Relaxed point defects in Sc2Ge2O7 (C2/m)

Each is one defect in a periodic cell, named by the atoms that it adds and removes. Nearby atoms may have rearranged, and its site needn't be the most stable one. Unless it was free, the lattice is the bulk crystal's, which may come from another functional.

One Sc vacancy (Ge12O42Sc11, charge -1, atomic moments summing to 1.7 μB), loosely relaxed in r2SCAN:
65
Lattice="2.1339 0 -9.6075 1.067 -8.6964 -4.8037 -9.8542 -4.3482 0.0274" pbc="T T T"
Sc -3.23 -11.48 -14.332
O -4.936 -11.519 -13.313
O -1.924 -10.287 -13.319
O 0.037 -8.696 -13.058
Ge -2.229 -8.747 -12.501
O 2.593 -8.632 -12.453
O -4.001 -8.752 -12.352
Ge -5.554 -8.744 -11.579
Ge 1.064 -8.686 -11.613
O -1.586 -8.733 -10.85
O 1.687 -4.294 -10.779
O -2.39 -5.903 -10.656
O -5.838 -10.179 -10.595
O 0.816 -7.294 -10.556
O -5.72 -7.308 -10.548
Sc -4.511 -11.433 -9.616
Sc -1.129 -7.121 -9.574
Sc -7.697 -6.992 -9.563
Sc -4.37 -6.054 -9.593
Sc 2.103 -5.979 -9.604
Sc -1.111 -1.701 -9.573
O -6.423 -11.61 -8.608
O -3.2 -10.17 -8.61
O -3.043 -7.294 -8.589
O -6.27 -5.762 -8.632
O 0.128 -5.801 -8.604
O 0.211 -2.907 -8.556
O -7.398 -8.684 -8.378
O -0.788 -8.778 -8.315
O -3.797 -4.469 -8.342
Ge -6.582 -4.261 -7.726
Ge -3.43 -8.731 -7.628
Ge 0.013 -4.378 -7.576
O -5.11 -8.385 -7.208
O -8.196 -12.826 -6.835
Ge -6.879 -8.607 -6.691
Ge -0.075 -8.595 -6.686
Ge -3.228 -4.351 -6.69
O -1.477 -4.18 -6.664
O 1.135 -4.364 -6.195
O -5.951 -4.367 -6.07
O -6.274 -10.104 -5.957
O -2.686 -8.831 -6.046
O -0.636 -7.125 -5.948
O -3.638 -5.809 -5.796
O -3.667 -2.895 -5.79
O -0.234 -1.438 -5.834
O -6.913 -7.114 -5.75
Sc -2.309 -7.083 -4.867
Sc -5.542 -5.996 -4.791
Sc 1.038 -2.706 -4.799
Sc -2.269 -1.678 -4.811
O -4.234 -7.272 -3.851
O -0.882 -2.799 -3.852
O -7.551 -5.807 -3.724
O -1.219 -5.875 -3.594
O -5.248 -4.371 -3.505
O -8.836 -8.63 -3.322
Ge -0.857 -4.276 -2.886
Ge -7.692 -4.333 -2.766
O -2.696 -4.305 -2.701
Ge -4.323 -4.426 -1.991
O -6.72 -4.41 -1.281
O -4.458 -2.996 -0.975
O -1.342 -1.393 -0.931

One Sc vacancy (Ge12O42Sc11, charge +1), loosely relaxed in r2SCAN:
65
Lattice="2.1339 0 -9.6075 1.067 -8.6964 -4.8037 -9.8542 -4.3482 0.0274" pbc="T T T"
O -1.852 -10.218 -13.488
O 0.237 -8.634 -13.084
Ge -2.276 -8.824 -12.483
O -6.986 -12.771 -12.424
O -4.017 -9.003 -12.396
Ge -5.522 -8.737 -11.56
Ge 1.271 -8.619 -11.643
O -1.58 -8.702 -10.87
O 1.706 -4.335 -10.822
O -5.785 -10.168 -10.565
O -5.648 -7.258 -10.596
O 0.893 -7.248 -10.599
O -2.393 -5.769 -10.534
Sc -7.669 -7.099 -9.553
Sc -1.075 -7.061 -9.626
Sc -4.401 -5.974 -9.629
Sc -0.977 -1.612 -9.585
Sc -4.45 -11.37 -9.476
Sc -7.684 -10.338 -9.515
O -3.108 -10.082 -8.562
O 0.2 -5.78 -8.633
O 0.28 -2.878 -8.634
O -6.317 -11.551 -8.503
O -3.253 -7.238 -8.509
O -6.261 -5.997 -8.521
O -7.23 -8.72 -8.284
O -0.794 -8.644 -8.312
O -4.615 -4.109 -8.125
Ge -0.105 -4.328 -7.681
Ge -3.475 -8.691 -7.519
Ge -6.373 -4.576 -7.527
O -1.871 -4.286 -7.528
O 1.554 -8.246 -7.01
O -4.986 -9.169 -6.691
Ge -0.131 -8.545 -6.674
Ge -3.425 -4.262 -6.721
Ge -6.898 -8.821 -6.534
O 0.897 -4.202 -6.25
O -2.372 -8.58 -6.097
O -0.55 -6.885 -5.883
O -3.667 -5.752 -5.794
O -5.984 -4.377 -5.847
O -0.124 -1.348 -5.848
O -6.841 -7.255 -5.678
O -3.619 -2.822 -5.747
O -6.926 -10.291 -5.577
Sc -5.177 -11.068 -5.333
O 0.349 -6.432 -4.798
Sc 1.035 -2.689 -4.83
Sc -2.265 -1.587 -4.761
Sc -2.434 -6.946 -4.648
Sc -5.613 -6.01 -4.632
O -0.998 -2.974 -3.974
O -4.253 -7.296 -3.763
O -0.654 -6.139 -3.782
O -7.556 -5.764 -3.671
O -5.115 -4.358 -3.44
O -8.784 -8.562 -3.314
Ge -0.777 -4.419 -2.961
O -2.529 -5.007 -2.843
Ge -7.758 -4.282 -2.723
Ge -4.041 -4.473 -2.045
O -6.814 -4.278 -1.217
O -4.176 -2.938 -1.166
O -1.207 -1.313 -0.9

One Sc vacancy (Ge12O42Sc11, charge +3), loosely relaxed in r2SCAN:
65
Lattice="2.1339 0 -9.6075 1.067 -8.6964 -4.8037 -9.8542 -4.3482 0.0274" pbc="T T T"
O -1.857 -10.216 -13.41
O 0.447 -8.576 -13.125
O -4.162 -8.93 -12.544
Ge -2.395 -8.813 -12.468
O -6.874 -12.511 -12.039
Ge -5.616 -8.741 -11.561
Ge 1.315 -8.602 -11.589
O -1.679 -8.664 -10.87
O -5.772 -7.234 -10.649
O 0.865 -7.197 -10.61
O 1.605 -4.28 -10.634
O -5.784 -10.146 -10.531
O -2.392 -5.804 -10.504
Sc -0.969 -7.015 -9.676
Sc -4.482 -6.037 -9.62
Sc -4.456 -11.391 -9.461
Sc -7.668 -10.359 -9.461
Sc -1.34 -10.195 -9.53
Sc -7.699 -7.045 -9.456
Sc -0.979 -1.587 -9.525
O -6.365 -5.817 -8.572
O 0.225 -5.761 -8.569
O -6.283 -11.576 -8.499
O -3.207 -10.125 -8.453
O 0.29 -2.809 -8.52
O -7.2 -8.714 -8.256
O -1.051 -8.525 -8.291
O -3.75 -7.309 -8.319
O -4.588 -4.012 -8.142
Ge -0.118 -4.301 -7.644
O 1.496 -8.491 -7.536
Ge -6.338 -4.47 -7.493
O -1.874 -4.265 -7.502
Ge -3.695 -8.786 -7.397
Ge -0.076 -8.662 -6.835
Ge -3.434 -4.233 -6.689
O -5.17 -9.423 -6.505
Ge -6.991 -8.82 -6.516
O 0.897 -4.232 -6.189
O -2.589 -8.624 -5.998
O -5.768 -4.425 -5.855
O -0.327 -7.106 -5.83
O -0.11 -1.329 -5.821
O -7.126 -10.51 -5.685
O -3.533 -5.725 -5.745
O -3.622 -2.782 -5.726
O -6.846 -7.312 -5.622
Sc -5.094 -11.226 -5.199
O 0.867 -7.362 -4.885
Sc 1.014 -2.639 -4.779
O -8.234 -10.626 -4.666
Sc -2.399 -7.039 -4.732
Sc -5.54 -6.06 -4.638
O -4.181 -7.324 -3.758
O -1.013 -2.649 -3.756
O -7.442 -5.845 -3.686
O -5.097 -4.404 -3.405
O -9.031 -8.654 -3.25
O -2.439 -4.972 -2.867
Ge -7.689 -4.351 -2.779
Ge -0.904 -4.045 -2.707
Ge -4.03 -4.519 -2.024
O -6.905 -4.299 -1.195
O -4.2 -3.015 -1.069
O -1.261 -1.369 -0.985

One Sc vacancy (Ge12O42Sc11, charge -2, atomic moments summing to 0.9 μB), loosely relaxed in r2SCAN:
65
Lattice="2.1339 0 -9.6075 1.067 -8.6964 -4.8037 -9.8542 -4.3482 0.0274" pbc="T T T"
O -4.991 -11.471 -13.282
O -1.946 -10.307 -13.296
O 0.033 -8.703 -13.058
Ge -2.228 -8.758 -12.494
O 2.586 -8.688 -12.426
O -3.988 -8.734 -12.279
Ge -5.566 -8.742 -11.565
Ge 1.053 -8.709 -11.603
O -1.557 -8.739 -10.852
O 1.668 -4.309 -10.78
O -2.386 -5.934 -10.665
O -5.842 -10.173 -10.567
O 0.836 -7.296 -10.569
O -5.747 -7.302 -10.545
Sc -4.511 -11.428 -9.595
Sc -1.102 -7.119 -9.577
Sc -7.714 -6.991 -9.552
Sc 2.103 -5.982 -9.582
Sc -1.151 -1.699 -9.579
Sc -4.394 -6.095 -9.495
O -6.323 -5.701 -8.68
O -6.447 -11.65 -8.615
O -3.231 -10.112 -8.607
O -2.912 -7.25 -8.575
O 0.143 -5.802 -8.598
O 0.195 -2.902 -8.57
O -7.441 -8.692 -8.36
O -0.711 -8.792 -8.337
O -3.856 -4.457 -8.319
Ge -6.587 -4.228 -7.72
Ge -3.505 -8.65 -7.642
Ge 0.068 -4.369 -7.565
O -5.126 -8.013 -7.54
O -8.17 -12.896 -6.783
Ge -6.681 -8.631 -6.738
Ge -0.053 -8.625 -6.694
Ge -3.221 -4.334 -6.696
O -1.472 -4.197 -6.705
O 1.163 -4.365 -6.189
O -6.096 -10.11 -6.063
O -5.967 -4.363 -6.056
O -2.813 -8.825 -6.036
O -0.654 -7.174 -5.948
O -3.626 -5.779 -5.768
O -3.66 -2.897 -5.757
O -0.231 -1.461 -5.819
O -6.848 -7.193 -5.702
Sc -2.326 -7.091 -4.869
Sc -5.455 -11.423 -4.776
Sc -5.543 -5.995 -4.793
Sc 1.068 -2.779 -4.824
Sc -2.259 -1.673 -4.797
O -0.882 -2.835 -3.868
O -4.234 -7.277 -3.84
O -7.546 -5.825 -3.739
O -1.256 -5.881 -3.597
O -5.269 -4.363 -3.488
O -8.826 -8.662 -3.319
Ge -0.874 -4.298 -2.887
Ge -7.67 -4.366 -2.752
O -2.722 -4.279 -2.682
Ge -4.359 -4.442 -1.964
O -6.704 -4.45 -1.261
O -1.388 -1.417 -0.954
O -4.46 -3.026 -0.937

One Sc vacancy (Ge12O42Sc11, atomic moments summing to 2.6 μB), loosely relaxed in r2SCAN:
65
Lattice="2.1339 0 -9.6075 1.067 -8.6964 -4.8037 -9.8542 -4.3482 0.0274" pbc="T T T"
Sc -3.22 -11.48 -14.318
O -1.908 -10.25 -13.364
O -4.924 -11.52 -13.307
O 0.026 -8.67 -13.049
Ge -2.256 -8.748 -12.495
O 2.578 -8.637 -12.513
O -4.021 -8.78 -12.392
Ge -5.554 -8.745 -11.584
Ge 1.077 -8.684 -11.617
O -1.607 -8.724 -10.855
O 1.66 -4.294 -10.762
O -2.367 -5.877 -10.658
O -5.847 -10.172 -10.595
O -5.708 -7.308 -10.551
O 0.824 -7.297 -10.556
Sc -4.517 -11.417 -9.619
Sc -1.118 -7.107 -9.592
Sc -4.358 -6.042 -9.604
Sc 2.104 -5.977 -9.596
Sc -1.077 -1.688 -9.554
Sc -7.654 -7.013 -9.539
O -6.424 -11.589 -8.598
O -3.178 -10.166 -8.595
O -3.044 -7.284 -8.597
O -6.243 -5.758 -8.627
O 0.132 -5.807 -8.572
O 0.21 -2.901 -8.536
O -0.752 -8.798 -8.383
O -7.343 -8.681 -8.368
O -3.756 -4.464 -8.353
Ge -6.592 -4.257 -7.73
Ge -3.421 -8.713 -7.639
Ge 0.003 -4.37 -7.562
O -5.051 -8.476 -7.026
O -8.183 -12.755 -6.784
Ge -0.024 -8.759 -6.786
Ge -6.872 -8.623 -6.668
Ge -3.232 -4.356 -6.69
O -1.474 -4.234 -6.609
O 1.136 -4.39 -6.189
O -2.532 -8.704 -6.079
O -5.992 -4.352 -6.062
O -0.782 -7.315 -6.021
O -6.348 -10.162 -5.944
O -0.238 -1.454 -5.866
O -6.929 -7.117 -5.751
O -3.678 -5.796 -5.782
O -3.685 -2.885 -5.822
Sc -2.267 -1.696 -4.86
Sc -5.593 -5.972 -4.793
Sc 1.028 -2.705 -4.801
Sc -2.418 -7.009 -4.731
O -4.269 -7.248 -3.82
O -0.884 -2.765 -3.824
O -7.586 -5.785 -3.717
O -1.207 -5.855 -3.591
O -5.268 -4.353 -3.506
O -8.847 -8.62 -3.316
Ge -0.848 -4.258 -2.876
Ge -7.681 -4.307 -2.76
O -2.71 -4.333 -2.781
Ge -4.333 -4.402 -1.999
O -6.695 -4.393 -1.285
O -4.415 -2.95 -1.004
O -1.323 -1.478 -0.971

One Sc vacancy (Ge12O42Sc11, charge +2, atomic moments summing to 0.9 μB), loosely relaxed in r2SCAN:
65
Lattice="2.1339 0 -9.6075 1.067 -8.6964 -4.8037 -9.8542 -4.3482 0.0274" pbc="T T T"
O -1.826 -10.209 -13.456
O 0.296 -8.593 -13.131
O -6.962 -12.644 -12.52
Ge -2.317 -8.824 -12.473
O -4.048 -9.053 -12.385
Ge 1.32 -8.589 -11.68
Ge -5.542 -8.752 -11.536
O -1.567 -8.696 -10.889
O 1.705 -4.315 -10.769
O -5.648 -7.274 -10.571
O 0.917 -7.224 -10.637
O -5.802 -10.174 -10.534
O -2.377 -5.782 -10.547
Sc -1.058 -7.061 -9.646
Sc -4.387 -5.994 -9.631
Sc -0.972 -1.631 -9.561
Sc -4.463 -11.382 -9.468
Sc -7.685 -10.343 -9.495
Sc -7.646 -7.097 -9.492
O -3.096 -10.096 -8.574
O 0.206 -5.803 -8.609
O 0.29 -2.873 -8.563
O -6.34 -11.563 -8.479
O -3.213 -7.247 -8.524
O -6.241 -5.981 -8.495
O -0.733 -8.667 -8.355
O -7.246 -8.729 -8.226
O -4.621 -4.051 -8.144
Ge -0.126 -4.348 -7.679
Ge -6.371 -4.518 -7.56
Ge -3.445 -8.7 -7.543
O -1.89 -4.33 -7.536
O -8.268 -12.643 -6.82
O -4.931 -9.153 -6.666
Ge -0.108 -8.656 -6.716
Ge -3.443 -4.268 -6.732
Ge -6.781 -8.846 -6.515
O 0.816 -4.289 -6.178
O -2.325 -8.604 -6.129
O -0.593 -6.953 -5.915
O -6.022 -4.37 -5.863
O -0.048 -1.337 -5.904
O -3.712 -5.768 -5.828
O -6.88 -7.284 -5.667
O -3.629 -2.839 -5.747
O -6.892 -10.301 -5.547
Sc -5.174 -11.143 -5.23
O 0.243 -6.259 -4.977
Sc 1.036 -2.667 -4.81
Sc -2.286 -1.589 -4.799
Sc -2.51 -6.998 -4.701
Sc -5.642 -5.998 -4.648
O -0.723 -5.969 -3.999
O -0.979 -2.886 -3.933
O -4.292 -7.308 -3.775
O -7.569 -5.765 -3.656
O -5.105 -4.368 -3.451
O -8.822 -8.568 -3.282
Ge -0.798 -4.308 -2.894
O -2.506 -4.962 -2.819
Ge -7.758 -4.29 -2.693
Ge -4.05 -4.466 -2.039
O -6.772 -4.306 -1.218
O -4.192 -2.949 -1.13
O -1.225 -1.402 -0.923

One interstitial Ge atom (Ge13O42Sc12, charge +2), loosely relaxed in r2SCAN:
67
Lattice="2.1339 0 -9.6075 1.067 -8.6964 -4.8037 -9.8542 -4.3482 0.0274" pbc="T T T"
O -5.14 -11.584 -13.516
O -1.941 -10.157 -13.44
O 0.25 -8.653 -13.075
Ge -2.268 -8.67 -12.5
O -4.007 -8.864 -12.412
O -7.113 -12.532 -12.106
Ge 1.142 -8.532 -11.553
Ge -5.518 -8.753 -11.544
O -1.542 -8.718 -10.898
O 1.734 -4.341 -10.86
O -5.891 -10.206 -10.616
O 0.697 -7.132 -10.581
O -2.485 -5.962 -10.606
O -5.662 -7.316 -10.538
Sc -4.636 -11.406 -9.556
Sc -7.663 -7.051 -9.643
Sc 2.07 -5.958 -9.567
Sc -1.158 -7.114 -9.524
Sc -4.386 -6 -9.541
Sc -1.092 -1.621 -9.392
O -6.609 -11.784 -8.661
O -6.355 -5.762 -8.663
O -0.577 -8.787 -8.452
O -3.121 -7.282 -8.544
O -0.009 -5.681 -8.524
O 0.32 -2.82 -8.535
O -7.241 -8.674 -8.368
O -3.925 -4.286 -8.348
O -4.053 -10.046 -8.202
Ge -6.553 -4.304 -7.709
Ge -0.152 -4.218 -7.547
Ge -3.697 -8.517 -7.424
Ge 0.037 -8.794 -6.803
O -1.674 -3.648 -6.806
Ge -6.825 -8.518 -6.664
Ge -3.427 -4.167 -6.641
O -5.096 -7.914 -6.549
O -5.644 -4.374 -6.197
O -2.522 -8.773 -6.105
O 0.893 -4.388 -6.112
O -7.174 -6.941 -5.921
O -6.78 -10.065 -5.804
O -0.217 -7.343 -5.837
O -3.413 -5.719 -5.807
O -0.055 -1.329 -5.819
O -3.744 -2.721 -5.624
Sc -1.977 -1.742 -5.14
Sc -5.464 -6.138 -4.986
Sc -2.202 -7.055 -4.851
Sc -5.454 -11.308 -4.816
Sc -8.747 -10.437 -4.798
Sc -8.766 -7.011 -4.685
O -0.85 -5.903 -3.882
O -0.862 -2.934 -3.875
O -4.108 -7.203 -3.821
O -7.328 -5.98 -3.665
O -5.22 -4.424 -3.609
O -8.69 -8.756 -3.398
Ge -0.936 -4.442 -2.93
Ge -7.63 -4.487 -2.79
O -2.76 -4.28 -2.562
Ge -3.064 -2.334 -2.636
Ge -4.535 -4.538 -1.988
O -9.15 -4.759 -1.92
O -6.553 -4.294 -1.352
O -4.301 -2.906 -1.164
O -1.523 -1.634 -1.169

One interstitial Ge atom (Ge13O42Sc12, charge +4), loosely relaxed in r2SCAN:
67
Lattice="2.1339 0 -9.6075 1.067 -8.6964 -4.8037 -9.8542 -4.3482 0.0274" pbc="T T T"
O -2.088 -10.108 -13.45
O -5.237 -11.421 -13.416
O 0.195 -8.7 -13.133
Ge -2.125 -8.689 -12.418
O 2.644 -8.61 -12.107
Ge -5.352 -8.739 -11.494
O -3.617 -8.607 -11.486
Ge 0.788 -8.553 -11.479
O 1.66 -4.372 -10.953
O -1.095 -8.832 -10.905
O -5.822 -10.17 -10.577
O -5.697 -7.252 -10.558
O 0.743 -7.072 -10.584
O -2.387 -5.785 -10.598
Sc -7.629 -7.074 -9.933
Sc -4.266 -6.044 -9.696
Sc -7.707 -10.315 -9.577
Sc -1.195 -1.646 -9.607
Sc -4.565 -11.407 -9.548
Sc -1.1 -7.01 -9.492
O -6.534 -11.681 -8.585
O -3.001 -7.167 -8.55
O 0.186 -5.693 -8.551
O -3.339 -10.045 -8.504
O -7.266 -8.638 -8.44
O -6.782 -5.828 -8.415
O -0.82 -8.722 -8.314
O 0.503 -2.719 -8.342
O -4.429 -4.421 -8.22
Ge -6.374 -4.192 -7.696
Ge -0.127 -4.293 -7.556
O -1.832 -3.892 -7.626
Ge -3.407 -8.559 -7.544
Ge 1.598 -1.736 -7.237
Ge 0.05 -8.817 -6.773
Ge -6.602 -8.627 -6.827
O -4.951 -8.054 -6.816
Ge -3.347 -4.248 -6.767
O -2.493 -8.711 -6.051
O -7.218 -7.058 -6.057
O -5.909 -4.377 -6.011
O 0.588 -4.303 -5.966
O 0.213 -1.461 -5.984
O -6.832 -10.051 -5.851
O -0.122 -7.335 -5.83
O -3.412 -5.69 -5.771
O -3.709 -2.828 -5.779
Sc -5.506 -11.326 -4.867
Sc -2.163 -7.049 -4.834
Sc -5.417 -6.03 -4.83
Sc 1.054 -5.98 -4.822
Sc -2.5 -1.71 -4.57
Sc -8.846 -7.036 -4.431
O -0.925 -2.867 -3.868
O -4.102 -7.207 -3.774
O -0.837 -5.827 -3.835
O -7.238 -6.013 -3.746
O -8.305 -8.723 -3.446
O -5.416 -4.373 -3.45
Ge -7.576 -4.499 -2.861
Ge -1.217 -4.368 -2.936
O -2.93 -4.072 -2.864
O -9.264 -5.02 -2.475
Ge -4.418 -4.325 -1.981
O -6.912 -4.365 -1.215
O -4.639 -2.898 -0.97
O -1.448 -1.553 -1.005

One interstitial Ge atom (Ge13O42Sc12), loosely relaxed in r2SCAN:
67
Lattice="2.1339 0 -9.6075 1.067 -8.6964 -4.8037 -9.8542 -4.3482 0.0274" pbc="T T T"
O -1.7 -10.119 -13.48
O 0.604 -8.68 -13.224
O -6.244 -11.615 -13.013
Ge -2.186 -8.693 -12.576
O -3.835 -8.862 -12.087
Ge -5.534 -8.598 -11.647
Ge 0.917 -8.919 -11.488
O -0.682 -5.175 -11.52
O -1.172 -8.603 -11.124
O 1.859 -4.361 -10.933
O -5.781 -7.124 -10.702
O -5.726 -10.035 -10.625
O 1.05 -7.387 -10.591
O -2.749 -6.01 -10.529
Sc -0.908 -6.74 -10.052
Sc -4.402 -11.357 -9.732
Sc -0.812 -1.68 -9.666
Sc -7.571 -10.359 -9.643
Sc -7.601 -7.16 -9.455
Sc -4.595 -5.88 -9.527
O -3.273 -9.994 -8.77
O -6.234 -11.59 -8.711
O 0.373 -5.823 -8.675
O -6.517 -5.652 -8.682
O -1.74 -7.931 -8.603
O -4.249 -4.063 -8.458
O 0.357 -2.924 -8.539
O -7.115 -8.823 -8.247
O -4.302 -7.197 -8.111
Ge -0.034 -4.415 -7.668
Ge -3.494 -8.649 -7.645
O -1.772 -4.436 -7.643
Ge -6.928 -4.434 -7.495
Ge -0.627 -8.192 -7.181
Ge -3.37 -4.247 -6.916
O -4.787 -9.444 -6.594
Ge -6.495 -8.892 -6.599
O -8.282 -5.171 -6.578
O -2.28 -8.681 -6.25
O -5.719 -4.334 -6.189
O -0.44 -6.833 -6.054
O 0.821 -4.276 -6.14
O -3.559 -2.749 -5.985
O -6.605 -7.334 -5.781
O -3.436 -5.654 -5.831
O -0.537 -1.649 -5.65
O -6.917 -10.268 -5.538
Sc -5.085 -11.167 -5.059
Sc -8.55 -6.877 -4.996
Sc -5.331 -5.944 -4.891
Sc -2.147 -6.95 -4.822
Sc 0.969 -5.928 -4.759
Sc -2.452 -1.565 -4.82
O -4.05 -7.247 -3.929
O -0.965 -5.639 -3.867
O -7.197 -5.761 -3.834
O -8.482 -8.509 -3.605
O -4.888 -4.316 -3.621
O -1.929 -2.935 -3.454
Ge -7.494 -4.303 -2.882
Ge -1.405 -4.412 -2.694
Ge -0.166 -1.373 -2.61
O -8.978 -4.251 -1.973
Ge -4.531 -4.504 -1.887
O -6.413 -4.169 -1.474
O -4.219 -2.986 -1.003
O -1.083 -1.655 -0.994

One interstitial Ge atom (Ge13O42Sc12, charge +1, atomic moments summing to 0.7 μB), loosely relaxed in r2SCAN:
67
Lattice="2.1339 0 -9.6075 1.067 -8.6964 -4.8037 -9.8542 -4.3482 0.0274" pbc="T T T"
O -5.441 -11.67 -13.405
O -2.341 -10.184 -13.324
O 0.27 -8.882 -13.168
Ge -2.439 -8.673 -12.408
O -3.952 -8.711 -11.576
Ge -5.721 -8.772 -11.462
Ge 0.899 -8.725 -11.508
O -1.354 -8.696 -11.002
O 1.931 -4.406 -10.92
O -5.911 -10.354 -10.707
O -2.72 -5.929 -10.698
O 0.736 -7.194 -10.645
O -5.815 -7.33 -10.449
Sc -4.368 -11.333 -9.744
Sc -1.192 -6.976 -9.743
Sc -7.656 -7.024 -9.597
Sc -4.501 -6.036 -9.568
Sc -7.701 -10.551 -9.466
Sc -1.503 -2.102 -8.974
O -3.203 -9.989 -8.742
O -3.018 -7.111 -8.569
O 0.111 -5.806 -8.638
O 0.399 -2.809 -8.618
O -5.981 -11.316 -8.473
O -6.434 -5.839 -8.518
O -0.822 -8.612 -8.416
O -4.16 -4.39 -8.306
O -7.507 -8.781 -8.234
O -8.084 -12.327 -7.928
Ge -3.359 -8.586 -7.695
Ge 0.121 -4.319 -7.715
Ge -6.712 -4.388 -7.56
O -1.659 -3.854 -7.618
Ge 0.303 -8.348 -7.081
O -4.952 -8.28 -7.046
O -8.258 -4.43 -6.77
Ge -3.212 -4.344 -6.812
Ge -6.618 -8.683 -6.705
O -2.429 -8.893 -6.186
O -5.701 -4.389 -6.1
O 0.635 -4.344 -6.042
O -0.231 -7.161 -5.914
O -6.886 -10.144 -5.763
O -3.31 -5.798 -5.814
O -3.474 -2.937 -5.771
O -6.955 -7.241 -5.74
O -0.376 -1.515 -5.748
Sc -5.494 -6.045 -4.877
Sc -5.688 -11.483 -4.779
Sc -2.155 -7.226 -4.84
Sc 1.043 -5.975 -4.786
Sc 1.034 -2.674 -4.787
Sc -2.227 -1.67 -4.761
O -4.205 -7.339 -3.906
O -0.841 -5.999 -3.776
O -7.425 -5.749 -3.832
O -0.958 -3.086 -3.834
O -8.453 -8.683 -3.512
O -5.241 -4.37 -3.501
Ge -7.418 -4.21 -2.971
Ge -1.122 -4.54 -2.83
O -2.739 -4.779 -2.151
Ge -4.443 -4.442 -1.925
Ge -2.482 -1.882 -1.794
O -0.691 -1.204 -1.379
O -7.144 -4.404 -1.243
O -4.779 -3.03 -0.901

One interstitial Ge atom (Ge13O42Sc12, charge +3, atomic moments summing to 0.8 μB), loosely relaxed in r2SCAN:
67
Lattice="2.1339 0 -9.6075 1.067 -8.6964 -4.8037 -9.8542 -4.3482 0.0274" pbc="T T T"
O -5.16 -11.573 -13.489
O -1.964 -10.155 -13.41
O 0.279 -8.641 -13.07
O -4.046 -8.814 -12.466
Ge -2.305 -8.652 -12.5
O -7.099 -12.457 -12.016
Ge -5.527 -8.725 -11.544
Ge 1.147 -8.52 -11.539
O -1.562 -8.715 -10.908
O 1.714 -4.353 -10.859
O -2.484 -5.945 -10.61
O -5.824 -10.146 -10.546
O -5.688 -7.283 -10.549
O 0.686 -7.158 -10.528
Sc -4.592 -11.44 -9.582
Sc -7.671 -7.07 -9.632
Sc 2.077 -5.963 -9.57
Sc -1.178 -7.113 -9.529
Sc -4.407 -5.994 -9.54
Sc -1.125 -1.616 -9.326
O -6.392 -5.747 -8.66
O -6.556 -11.729 -8.624
O -3.138 -7.289 -8.566
O -0.014 -5.698 -8.512
O 0.322 -2.817 -8.544
O -0.703 -8.847 -8.436
O -7.267 -8.677 -8.369
O -3.935 -4.294 -8.359
O -3.599 -10.154 -8.219
Ge -6.579 -4.298 -7.692
Ge -0.141 -4.223 -7.555
Ge -3.616 -8.54 -7.433
Ge 0.011 -8.787 -6.826
O -1.669 -3.641 -6.826
Ge -6.835 -8.559 -6.664
Ge -3.412 -4.197 -6.664
O -5.084 -8.058 -6.624
O -5.655 -4.377 -6.187
O -2.506 -8.78 -6.07
O 0.887 -4.379 -6.107
O -7.127 -6.989 -5.891
O -6.819 -10.112 -5.818
O -0.223 -7.36 -5.83
O -3.427 -5.753 -5.844
O -0.054 -1.344 -5.849
O -3.736 -2.751 -5.658
Sc -1.981 -1.766 -5.226
Sc -5.464 -6.128 -4.966
Sc -5.489 -11.303 -4.785
Sc -8.763 -10.438 -4.8
Sc -2.208 -7.053 -4.844
Sc -8.762 -6.998 -4.694
O -0.871 -5.881 -3.893
O -0.903 -2.876 -3.851
O -4.105 -7.202 -3.829
O -7.346 -5.937 -3.685
O -5.204 -4.428 -3.617
O -8.732 -8.737 -3.383
Ge -0.909 -4.417 -2.946
Ge -7.647 -4.458 -2.79
O -2.768 -4.202 -2.599
Ge -3.012 -2.326 -2.527
O -9.182 -4.755 -1.951
Ge -4.564 -4.513 -1.981
O -6.555 -4.277 -1.356
O -1.596 -1.678 -1.253
O -4.277 -2.888 -1.15

One interstitial Sc atom (Ge12O42Sc13, charge +3), loosely relaxed in r2SCAN:
67
Lattice="2.1339 0 -9.6075 1.067 -8.6964 -4.8037 -9.8542 -4.3482 0.0274" pbc="T T T"
O -5.092 -11.544 -13.464
O -1.952 -10.201 -13.318
O 0.283 -8.68 -13.082
O -4.073 -8.708 -12.494
Ge -2.323 -8.662 -12.488
O -7.072 -12.445 -12.149
Ge -5.556 -8.721 -11.56
Ge 1.21 -8.532 -11.591
O -1.583 -8.783 -10.891
O 1.707 -4.366 -10.871
O -5.818 -10.165 -10.59
O -2.432 -5.948 -10.599
O -5.712 -7.293 -10.547
O 0.715 -7.247 -10.502
Sc -4.579 -11.431 -9.574
Sc -7.674 -7.082 -9.604
Sc -4.395 -6.006 -9.576
Sc 2.08 -5.979 -9.587
Sc -1.191 -7.196 -9.523
Sc -1.128 -1.679 -9.346
O -6.371 -5.764 -8.657
O -6.506 -11.701 -8.644
O -3.131 -7.284 -8.56
O 0.004 -5.79 -8.504
O 0.292 -2.898 -8.548
O -7.283 -8.714 -8.352
O -3.553 -10.12 -8.32
O -0.794 -8.985 -8.337
O -3.969 -4.332 -8.343
Ge -6.512 -4.295 -7.713
Ge -0.125 -4.311 -7.562
Ge -3.634 -8.558 -7.463
Ge 0.079 -8.758 -6.787
O -1.68 -3.733 -6.838
Ge -6.83 -8.602 -6.652
Ge -3.454 -4.281 -6.654
O -5.081 -8.106 -6.616
O -5.657 -4.408 -6.167
O -2.498 -8.876 -6.119
O 0.873 -4.414 -6.091
O -7.117 -7.045 -5.852
O 0.031 -1.386 -5.934
O -6.814 -10.15 -5.81
O -0.235 -7.32 -5.837
O -3.444 -5.827 -5.838
O -3.71 -2.831 -5.629
Sc -1.898 -1.918 -5.552
Sc -2.193 -7.11 -4.854
Sc -5.476 -6.152 -4.915
Sc -5.421 -11.329 -4.817
Sc -8.75 -10.461 -4.759
Sc -8.751 -7.011 -4.69
O -0.897 -5.893 -3.888
O -1.071 -2.844 -3.855
O -4.083 -7.232 -3.825
O -7.367 -5.933 -3.699
O -5.251 -4.437 -3.563
O -8.781 -8.709 -3.39
Ge -0.988 -4.427 -2.946
Ge -7.561 -4.431 -2.812
O -2.786 -4.189 -2.602
Sc -2.863 -2.115 -2.638
O -9.118 -4.622 -1.985
Ge -4.488 -4.484 -1.951
O -6.554 -4.315 -1.328
O -4.343 -2.884 -1.094
O -1.457 -1.607 -1.129
